Relaxed structures: P63/mmc AuSn(10-11) on P42/mnm SnO2(110)

3 cells of AuSn(10-11) on 4 of SnO2(110), with [01-1-1] along [1-12]; the film is strained by −0.1% and −1.4% in the plane and +1.2% along its normal. The learned potential PET-MAD placed the film on the substrate, for up to three pairs of terminations. DFT then relaxed up to 6 Å on each side of the interface, with the rest of the substrate held and the rest of the film rigid, and the same atoms of each slab alone.

The interface (24 Au, 96 O and 72 Sn atoms), relaxed in r2SCAN+rVV10:
192
Lattice="6.4097 6.7203 0 -6.4097 6.7203 0 0 0 44.8" pbc="T T F"
O -0.001 0 6.508
O -3.206 6.721 6.508
O -0.001 6.721 6.508
O 3.204 6.721 6.508
O -1.602 2.111 7.682
O 1.602 2.111 7.682
O -1.603 4.6 7.679
O 1.602 4.6 7.679
Sn -4.808 6.716 7.674
Sn -1.603 6.716 7.674
Sn 1.602 6.716 7.674
Sn 4.807 6.716 7.674
O -1.602 8.831 7.682
O 1.602 8.831 7.682
O -1.603 11.32 7.679
O 1.602 11.32 7.679
Sn -0.001 3.356 7.944
Sn -3.206 10.076 7.944
Sn -0.001 10.076 7.944
Sn 3.204 10.076 7.944
O -3.203 6.716 9.121
O 0.001 6.716 9.121
O 3.206 6.716 9.121
O 0.001 13.437 9.121
O -0.001 3.359 9.937
O 3.204 3.359 9.937
O 0 10.08 9.937
O 3.204 10.08 9.937
O -4.807 5.403 11.216
O -1.602 5.403 11.216
O 1.602 5.403 11.216
O 4.807 5.403 11.216
Sn -3.205 6.718 11.168
Sn 0 6.718 11.168
Sn 3.205 6.718 11.168
O -4.807 8.033 11.215
O -1.602 8.033 11.215
O 1.602 8.033 11.215
O 4.807 8.033 11.215
Sn 0 13.438 11.168
Sn -1.603 3.358 11.257
Sn 1.602 3.358 11.257
Sn -1.603 10.078 11.257
Sn 1.602 10.078 11.257
O -3.205 3.36 12.514
O 0 3.36 12.514
O 3.205 3.36 12.514
O 0 10.08 12.514
O 0 0 13.262
O -3.205 6.72 13.262
O 0 6.72 13.262
O 3.205 6.72 13.262
O -1.602 2.054 14.568
O 1.602 2.054 14.568
Sn -3.205 3.36 14.568
Sn 0 3.36 14.568
Sn 3.205 3.36 14.568
O -1.602 4.666 14.568
O 1.602 4.666 14.568
Sn -4.807 6.72 14.568
Sn -1.602 6.72 14.568
Sn 1.602 6.72 14.568
Sn 4.807 6.72 14.568
O -1.602 8.774 14.568
O 1.602 8.774 14.568
Sn 0 10.08 14.568
O -1.602 11.386 14.568
O 1.602 11.386 14.568
O 0 0 15.874
O -3.205 6.72 15.874
O 0 6.72 15.874
O 3.205 6.72 15.874
O -3.205 3.36 16.622
O 0 3.36 16.622
O 3.205 3.36 16.622
O 0 10.08 16.622
Sn 0 0 17.928
Sn -1.602 3.36 17.928
Sn 1.602 3.36 17.928
O -4.807 5.414 17.928
O -1.602 5.414 17.928
O 1.602 5.414 17.928
O 4.807 5.414 17.928
Sn -3.205 6.72 17.928
Sn 0 6.72 17.928
Sn 3.205 6.72 17.928
O -4.807 8.026 17.928
O -1.602 8.026 17.928
O 1.602 8.026 17.928
O 4.807 8.026 17.928
Sn -1.602 10.08 17.928
Sn 1.602 10.08 17.928
O -3.205 3.36 19.234
O 0 3.36 19.234
O 3.205 3.36 19.234
O 0 10.08 19.234
O 0 0 19.982
O -3.205 6.72 19.982
O 0 6.72 19.982
O 3.205 6.72 19.982
O -1.603 2.045 21.279
O 1.6 2.051 21.282
Sn -0.004 3.352 21.272
O -1.605 4.656 21.299
O 1.598 4.662 21.29
Sn -4.826 6.715 21.263
Sn -1.583 6.715 21.264
Sn 1.614 6.715 21.324
Sn 4.796 6.715 21.324
O -1.6 8.771 21.282
O 1.604 8.765 21.279
Sn -3.205 10.078 21.25
Sn 0.005 10.072 21.272
Sn 3.205 10.067 21.289
O -1.598 11.383 21.29
O 1.605 11.377 21.299
O -3.205 6.704 22.52
O 0.003 6.715 22.624
O -0.003 13.436 22.623
O 3.205 6.742 22.676
O -0.018 3.313 23.323
O 3.205 3.38 23.278
O 0.018 10.034 23.323
O 3.205 9.988 23.356
Sn -3.205 6.691 24.505
O -4.777 7.998 24.544
O -1.633 7.998 24.545
Sn -1.593 3.336 24.647
Sn 1.617 3.318 24.556
O -4.765 5.368 24.58
O -1.645 5.367 24.581
Sn -1.617 10.038 24.556
Sn 1.593 10.057 24.647
O 1.591 5.371 24.65
O 4.818 5.371 24.65
Sn -0.026 6.686 24.704
Sn 0.026 13.406 24.704
Sn 3.205 6.693 24.8
O 1.567 8.029 24.803
O 4.843 8.028 24.803
O -3.204 9.881 25.905
O -3.205 3.45 26.006
O 0.093 3.429 25.966
O -0.092 10.149 25.966
Au -5.369 6.79 27.435
Au -1.038 6.789 27.435
Sn 0.827 4.721 27.547
Sn -0.824 11.441 27.547
Sn -3.204 4.863 27.592
Au 3.206 6.446 27.569
Sn -3.203 8.514 27.634
Sn -1.169 1.55 28.038
Sn 1.171 8.27 28.038
Au 3.208 4.012 29.186
Au -1.17 4.045 29.292
Au 1.173 10.765 29.292
Sn 3.207 6.494 30.535
Sn -5.315 6.608 30.499
Sn -1.09 6.608 30.499
Au -1.072 1.668 30.916
Au 1.077 8.388 30.916
Au -3.203 8.476 30.92
Sn 1.044 3.578 31.088
Sn -1.039 10.297 31.089
Sn -3.203 3.513 31.196
Au -3.203 6.082 32.442
Au 1.07 6.082 32.442
Au 5.343 6.082 32.442
Sn -1.065 1.873 33.759
Sn -3.202 8.593 33.759
Sn 1.071 8.593 33.759
Au -3.2 3.74 34.008
Au 1.073 3.74 34.008
Au -1.064 10.46 34.008
Sn -5.337 5.602 34.256
Sn -1.064 5.602 34.256
Sn 3.209 5.602 34.256
Au 1.067 1.371 35.594
Au -1.069 8.092 35.594
Au 3.204 8.092 35.594
Sn -3.202 3.959 36.821
Sn 1.071 3.959 36.821
Sn -1.066 10.679 36.821
Au -5.337 5.753 37.182
Au -1.064 5.753 37.182
Au 3.21 5.753 37.182
Sn -3.201 7.452 37.532
Sn 1.072 7.452 37.532
Sn 5.345 7.452 37.532
Au -1.068 3.222 38.345
Au -3.205 9.943 38.345
Au 1.068 9.943 38.345

The strained slab of P63/mmc AuSn(10-11) alone (24 Au and 24 Sn atoms), relaxed in r2SCAN+rVV10:
48
Lattice="6.4097 6.7203 0 -6.4097 6.7203 0 0 0 24" pbc="T T F"
Sn -3.21 4.67 6.498
Sn 1.063 4.67 6.497
Sn -1.074 11.39 6.497
Sn -1.081 1.465 7.015
Au -5.354 6.538 6.984
Au -1.082 6.538 6.983
Au 3.192 6.538 6.983
Sn -3.218 8.185 7.015
Sn 1.055 8.184 7.016
Au -1.068 3.942 8.26
Au 3.205 3.942 8.26
Au 1.069 10.662 8.26
Sn -5.338 6.397 9.742
Sn -1.065 6.397 9.742
Sn 3.208 6.397 9.742
Au -1.067 1.585 9.911
Au -3.204 8.306 9.911
Au 1.069 8.306 9.912
Sn -3.204 3.484 10.12
Sn 1.069 3.484 10.12
Sn -1.068 10.205 10.12
Au -3.199 5.977 11.52
Au 1.074 5.977 11.52
Au 5.347 5.977 11.52
Sn -1.061 1.768 12.838
Sn -3.198 8.489 12.838
Sn 1.075 8.489 12.838
Au -3.197 3.635 13.087
Au 1.076 3.635 13.087
Au -1.06 10.355 13.087
Sn -1.06 5.497 13.335
Sn 3.213 5.497 13.335
Sn 1.076 12.218 13.335
Au 1.071 1.267 14.673
Au -1.065 7.987 14.673
Au 3.208 7.987 14.673
Sn -3.199 3.854 15.899
Sn 1.075 3.854 15.899
Sn -1.062 10.574 15.899
Au -5.333 5.648 16.261
Au -1.06 5.648 16.261
Au 3.213 5.648 16.261
Sn -3.197 7.347 16.611
Sn 1.076 7.347 16.611
Sn 5.349 7.347 16.611
Au -1.065 3.118 17.423
Au -3.201 9.838 17.423
Au 1.072 9.838 17.423

The interface (24 Au, 96 O and 72 Sn atoms), relaxed in r2SCAN+rVV10:
192
Lattice="6.4097 6.7203 0 -6.4097 6.7203 0 0 0 44.8" pbc="T T F"
O -0.001 0 6.548
O -3.206 6.721 6.548
O -0.001 6.721 6.548
O 3.204 6.721 6.548
O -1.602 2.111 7.721
O 1.602 2.111 7.721
O -1.603 4.6 7.718
O 1.602 4.6 7.718
Sn -4.808 6.716 7.713
Sn -1.603 6.716 7.713
Sn 1.602 6.716 7.713
Sn 4.807 6.716 7.713
O -1.602 8.831 7.721
O 1.602 8.831 7.721
O -1.603 11.32 7.718
O 1.602 11.32 7.718
Sn -0.001 3.356 7.984
Sn -3.206 10.076 7.984
Sn -0.001 10.076 7.984
Sn 3.204 10.076 7.984
O -3.203 6.716 9.161
O 0.001 6.716 9.161
O 3.206 6.716 9.161
O 0.001 13.437 9.161
O -0.001 3.359 9.977
O 3.204 3.359 9.977
O 0 10.08 9.977
O 3.204 10.08 9.977
Sn -3.205 6.718 11.207
Sn 0 6.718 11.207
Sn 3.205 6.718 11.207
Sn 0 13.438 11.207
Sn -1.603 3.358 11.296
Sn 1.602 3.358 11.296
O -4.807 5.403 11.255
O -1.602 5.403 11.255
O 1.602 5.403 11.255
O 4.807 5.403 11.255
O -4.807 8.033 11.254
O -1.602 8.033 11.254
O 1.602 8.033 11.254
O 4.807 8.033 11.254
Sn -1.603 10.078 11.296
Sn 1.602 10.078 11.296
O -3.205 3.36 12.553
O 0 3.36 12.553
O 3.205 3.36 12.553
O 0 10.08 12.553
O 0 0 13.301
O -3.205 6.72 13.301
O 0 6.72 13.301
O 3.205 6.72 13.301
O -1.602 2.054 14.607
O 1.602 2.054 14.607
Sn -3.205 3.36 14.607
Sn 0 3.36 14.607
Sn 3.205 3.36 14.607
O -1.602 4.666 14.607
O 1.602 4.666 14.607
Sn -4.807 6.72 14.607
Sn -1.602 6.72 14.607
Sn 1.602 6.72 14.607
Sn 4.807 6.72 14.607
O -1.602 8.774 14.607
O 1.602 8.774 14.607
Sn 0 10.08 14.607
O -1.602 11.386 14.607
O 1.602 11.386 14.607
O 0 0 15.913
O -3.205 6.72 15.913
O 0 6.72 15.913
O 3.205 6.72 15.913
O -3.205 3.36 16.661
O 0 3.36 16.661
O 3.205 3.36 16.661
O 0 10.08 16.661
Sn 0 0 17.967
Sn -1.602 3.36 17.967
Sn 1.602 3.36 17.967
O -4.807 5.414 17.967
O -1.602 5.414 17.967
O 1.602 5.414 17.967
O 4.807 5.414 17.967
Sn -3.205 6.72 17.967
Sn 0 6.72 17.967
Sn 3.205 6.72 17.967
O -4.807 8.026 17.967
O -1.602 8.026 17.967
O 1.602 8.026 17.967
O 4.807 8.026 17.967
Sn -1.602 10.08 17.967
Sn 1.602 10.08 17.967
O -3.205 3.36 19.273
O 0 3.36 19.273
O 3.205 3.36 19.273
O 0 10.08 19.273
O 0 0 20.021
O -3.205 6.72 20.021
O 0 6.72 20.021
O 3.205 6.72 20.021
O -1.604 2.053 21.341
O 1.604 2.053 21.341
Sn -3.205 3.363 21.323
Sn 0 3.361 21.329
Sn 3.205 3.362 21.323
O -1.604 4.665 21.321
O 1.604 4.664 21.321
Sn -4.809 6.72 21.344
Sn -1.617 6.72 21.302
Sn 1.617 6.72 21.302
Sn 4.808 6.72 21.344
O -1.604 8.775 21.327
O 1.604 8.775 21.327
Sn 0 10.088 21.298
O -1.608 11.392 21.31
O 1.608 11.392 21.31
O 0 6.678 22.573
O 0 0.004 22.664
O -3.195 6.714 22.656
O 3.194 6.714 22.656
O 0 10.142 23.318
O -3.209 3.39 23.379
O 0 3.371 23.387
O 3.21 3.39 23.379
Sn 0 6.723 24.559
O -1.549 8.032 24.601
O 1.549 8.032 24.601
Sn 0 0.01 24.727
Sn -1.619 3.359 24.691
Sn 1.619 3.359 24.691
O -4.78 5.439 24.71
O -1.56 5.408 24.744
O 1.559 5.408 24.744
O 4.781 5.439 24.709
Sn -3.19 6.751 24.729
Sn 3.19 6.751 24.729
O -4.792 8.048 24.714
O 4.792 8.047 24.713
Sn -1.565 10.112 24.653
Sn 1.565 10.112 24.653
O 0 3.339 26
O -3.136 10.014 25.998
O 3.137 10.014 25.998
O 0 10.06 25.95
Au -2.35 6.589 27.366
Au 2.35 6.589 27.366
Au -0.005 13.345 27.46
Sn -0.002 2.529 27.931
Sn -2.442 9.227 27.859
Sn 2.44 9.227 27.859
Au -0.001 10.636 28.471
Sn 0 6.104 28.728
Au -1.978 4.174 28.865
Au 1.975 4.173 28.865
Sn -4.332 5.732 29.002
Sn 4.328 5.73 29.006
Au -4.237 8.361 30.104
Au 4.23 8.362 30.104
Au -0.005 8.427 30.177
Sn -0.003 10.848 31.478
Sn -2.138 4.11 31.619
Sn 2.13 4.11 31.619
Au -0.003 6.012 31.697
Au -4.314 6.051 31.812
Au 4.307 6.052 31.814
Sn -0.003 1.234 31.985
Sn -2.142 7.869 32.032
Sn 2.135 7.869 32.032
Au -0.004 3.687 33.354
Au -2.14 10.408 33.354
Au 2.133 10.408 33.354
Sn -4.277 6.189 34.714
Sn -0.003 6.189 34.714
Sn 4.27 6.189 34.714
Au -0.001 1.344 34.963
Au -2.138 8.065 34.963
Au 2.135 8.065 34.963
Sn -2.136 3.186 35.16
Sn 2.137 3.186 35.16
Sn 0 9.906 35.16
Au -2.146 5.652 36.523
Au 2.127 5.652 36.523
Au -0.009 12.373 36.523
Sn -0.005 1.398 37.886
Sn -2.142 8.119 37.886
Sn 2.131 8.119 37.886
Au -2.139 3.061 37.97
Au 2.134 3.061 37.97
Au -0.003 9.781 37.97
Sn -4.28 4.978 38.304
Sn -0.007 4.978 38.304
Sn 4.266 4.978 38.304

The strained slab of P63/mmc AuSn(10-11) alone (24 Au and 24 Sn atoms), relaxed in r2SCAN+rVV10:
48
Lattice="6.4097 6.7203 0 -6.4097 6.7203 0 0 0 24" pbc="T T F"
Au -2.141 6.505 6.592
Au 2.132 6.505 6.592
Au -0.005 13.225 6.592
Sn -0.004 2.321 7.263
Sn -2.141 9.041 7.263
Sn 2.132 9.041 7.263
Au -2.141 3.992 7.796
Au 2.132 3.992 7.796
Au -0.005 10.712 7.796
Sn -4.278 5.793 8.061
Sn -0.004 5.793 8.061
Sn 4.269 5.793 8.061
Au -4.277 8.342 9.262
Au -0.004 8.342 9.262
Au 4.27 8.342 9.262
Sn -2.139 4.117 10.669
Sn 2.134 4.117 10.669
Sn -0.002 10.837 10.669
Au -4.276 6.03 10.914
Au -0.002 6.03 10.914
Au 4.271 6.03 10.914
Sn -0.003 1.188 11.111
Sn -2.14 7.909 11.111
Sn 2.134 7.909 11.111
Au -0.002 3.688 12.465
Au -2.139 10.408 12.465
Au 2.135 10.408 12.465
Sn -4.275 6.189 13.825
Sn -0.002 6.189 13.825
Sn 4.271 6.189 13.825
Au 0.001 1.345 14.074
Au -2.136 8.065 14.074
Au 2.137 8.065 14.074
Sn -2.135 3.187 14.271
Sn 2.138 3.187 14.271
Sn 0.002 9.907 14.271
Au -2.144 5.653 15.634
Au 2.129 5.653 15.634
Au -0.007 12.373 15.634
Sn -0.004 1.399 16.997
Sn -2.14 8.119 16.997
Sn 2.133 8.119 16.997
Au -2.138 3.062 17.081
Au 2.135 3.062 17.081
Au -0.001 9.782 17.081
Sn -4.278 4.979 17.415
Sn -0.005 4.979 17.415
Sn 4.268 4.978 17.415
